Relaxed surfaces of BaLa2Sc2O7 (I4/mmm)

Miller indices refer to the conventional cell with roughly a = 4.1 Å, c = 20.9 Å. A slab's termination, or an adsorbate's site, needn't be the most stable one. Unless it was free, the lattice is the bulk crystal's, which may come from another functional.

A (001) slab (2 Ba, 4 La, 14 O and 4 Sc atoms), relaxed in r2SCAN with the first 12 atoms held:
24
Lattice="4.0898 0 0 0 4.0898 0 0 0 34.5662" pbc="T T F"
O 2.045 2.045 12.228
O 0 0 13.989
La 2.045 2.045 14.501
O 2.045 0 16.041
O 0 2.045 16.041
Sc 0 0 16.249
O 0 0 18.317
Ba 2.045 2.045 18.317
Sc 0 0 20.386
O 2.045 0 20.594
O 0 2.045 20.594
La 2.045 2.045 22.134
O 2.045 2.045 7.888
Ba 0 0 7.992
Sc 2.045 2.045 9.913
O 2.045 0 10.153
O 0 2.045 10.153
La 0 0 11.722
O 0 0 22.643
O 2.045 2.045 24.429
La 0 0 24.967
O 2.045 0 26.39
O 0 2.045 26.39
Sc 2.045 2.045 26.496

A (101) slab (6 Ba, 12 La, 42 O and 12 Sc atoms), relaxed in r2SCAN with the first 26 atoms held:
72
Lattice="8.1795 0 0 -2.0449 10.6162 0 0 0 27.8396" pbc="T T F"
Ba 2.045 9.828 11.913
Ba 6.135 9.828 11.913
O 2.045 1.446 12.352
O 6.135 1.446 12.352
La 0 2.957 12.648
La 4.09 2.957 12.648
O 0 5.187 13.086
O 4.09 5.187 13.086
O 2.045 7.2 13.481
O 6.135 7.2 13.481
Sc 0 7.405 13.521
Sc 4.09 7.405 13.521
O 0 9.435 13.92
O 4.09 9.435 13.92
Sc 2.045 0.848 14.318
Sc 6.135 0.848 14.318
O 0 1.052 14.358
O 4.09 1.052 14.358
O 2.045 3.066 14.753
O 6.135 3.066 14.753
La 2.045 5.296 15.191
La 6.135 5.296 15.191
O 0 6.807 15.488
O 4.09 6.807 15.488
Ba 2.045 9.041 15.926
Ba 6.135 9.041 15.926
Ba 6.126 10.593 8.183
O 2.01 2.599 8.376
O 6.17 2.588 8.385
La 4.094 3.673 8.771
La -0.004 3.764 9.008
O 6.123 8.175 9.083
O 4.124 5.795 9.618
O -0.056 5.947 9.601
O 2.051 7.945 9.57
Sc 0.016 8.098 9.566
Sc 4.077 8.083 9.572
O -0.085 10.211 9.769
O 4.163 10.192 9.788
Sc 2.068 1.585 10.252
Sc 6.107 1.577 10.26
O -0.003 1.67 10.27
O 4.088 1.983 10.39
O 1.813 3.792 10.877
O 6.354 3.779 10.907
La 2.035 6.047 11.19
La 6.151 6.028 11.206
O -0.101 7.823 11.5
O 4.195 7.786 11.491
O 2.146 0.43 16.34
O 6.03 0.467 16.349
La 4.074 2.225 16.633
La 0.01 2.206 16.65
O 3.871 4.474 16.932
O 0.232 4.461 16.963
O 6.136 6.27 17.45
O 2.048 6.583 17.569
Sc -0.023 6.667 17.587
Sc 4.117 6.676 17.58
O 0.085 8.658 18.071
O 4.016 8.677 18.052
O 2.101 2.305 18.239
O 6.101 2.458 18.222
Sc 2.029 0.155 18.274
Sc 6.147 0.17 18.268
O -0.006 0.307 18.27
O 4.101 0.078 18.756
La 2.049 4.489 18.832
La 6.131 4.58 19.068
O 0.034 5.654 19.464
O 4.055 5.665 19.455
Ba 2.053 8.276 19.657

A (110) slab (4 Ba, 8 La, 28 O and 8 Sc atoms), relaxed in r2SCAN with the first 20 atoms held:
48
Lattice="5.7838 0 0 -2.8919 10.4174 0 0 0 27.3676" pbc="T T F"
O 0 0 12.238
Ba 2.892 0 12.238
Sc 0 2.069 12.238
La 2.892 3.816 12.238
O 0 4.328 12.238
O 2.892 6.089 12.238
La 0 6.601 12.238
Sc 2.892 8.349 12.238
O 1.446 2.277 13.684
O 4.338 2.277 13.684
O -1.446 8.141 13.684
O 1.446 8.141 13.684
Ba 0 0 15.13
O 2.892 0 15.13
Sc 2.892 2.069 15.13
La 0 3.816 15.13
O 2.892 4.328 15.13
O 0 6.089 15.13
La 2.892 6.601 15.13
Sc 0 8.349 15.13
O 4.851 2.325 8.316
O 1.959 8.092 8.316
Ba 0.079 0 9.276
O 2.931 0 9.262
Sc 3.139 2.08 9.313
Sc 0.247 8.338 9.313
La 0.115 3.885 9.516
O 2.589 4.198 9.461
O -0.303 6.219 9.461
La 3.007 6.532 9.516
O 1.392 2.137 10.684
O -1.5 8.28 10.684
O 4.232 2.304 10.927
O 1.34 8.113 10.927
O 1.34 2.304 16.44
O -1.552 8.113 16.44
O 4.284 2.137 16.684
O 1.392 8.28 16.684
La 3.007 3.885 17.851
O -0.303 4.198 17.907
O 2.589 6.219 17.907
La 0.115 6.532 17.851
O 0.039 0 18.105
Ba 2.971 0 18.091
Sc 0.247 2.08 18.054
Sc 3.139 8.338 18.054
O 1.959 2.325 19.052
O -0.933 8.092 19.052

A (100) slab (5 Ba, 10 La, 35 O and 10 Sc atoms), relaxed in r2SCAN with the first 12 atoms held:
60
Lattice="4.0898 0 0 0 20.8347 0 0 0 23.9795" pbc="T T F"
Ba 0 0 11.99
O 2.045 2.277 11.99
La 0 3.816 11.99
O 0 6.089 11.99
O 2.045 8.141 11.99
Sc 0 8.349 11.99
O 0 10.417 11.99
Sc 0 12.486 11.99
O 2.045 12.694 11.99
O 0 14.746 11.99
La 0 17.018 11.99
O 2.045 18.558 11.99
O 2.045 2.349 7.813
O 2.045 18.486 7.813
O 2.045 8.092 7.954
Sc 0 8.428 7.953
O 0 10.417 7.974
Sc 0 12.407 7.953
O 2.045 12.743 7.954
Ba 0 0 8.07
La 0 3.855 8.156
La 0 16.98 8.156
O 0 5.963 8.404
O 0 14.872 8.404
O 2.045 0 9.825
Sc 2.045 2.083 9.918
O 2.045 4.212 9.945
La 2.045 6.644 9.888
O 0 8.251 9.927
Ba 2.045 10.417 9.926
O 0 12.584 9.927
La 2.045 14.191 9.888
O 2.045 16.623 9.945
Sc 2.045 18.752 9.918
O 0 2.144 9.951
O 0 18.691 9.951
O 0 2.144 14.028
O 2.045 4.212 14.034
O 2.045 16.623 14.034
O 0 18.691 14.028
Sc 2.045 2.083 14.062
La 2.045 6.644 14.092
O 0 8.251 14.053
Ba 2.045 10.417 14.054
O 0 12.584 14.053
La 2.045 14.191 14.092
Sc 2.045 18.752 14.062
O 2.045 0 14.154
O 0 5.963 15.576
O 0 14.872 15.576
La 0 3.855 15.824
La 0 16.98 15.824
Ba 0 0 15.91
O 2.045 8.092 16.025
Sc 0 8.428 16.027
O 0 10.417 16.005
Sc 0 12.407 16.027
O 2.045 12.743 16.025
O 2.045 2.349 16.167
O 2.045 18.486 16.167
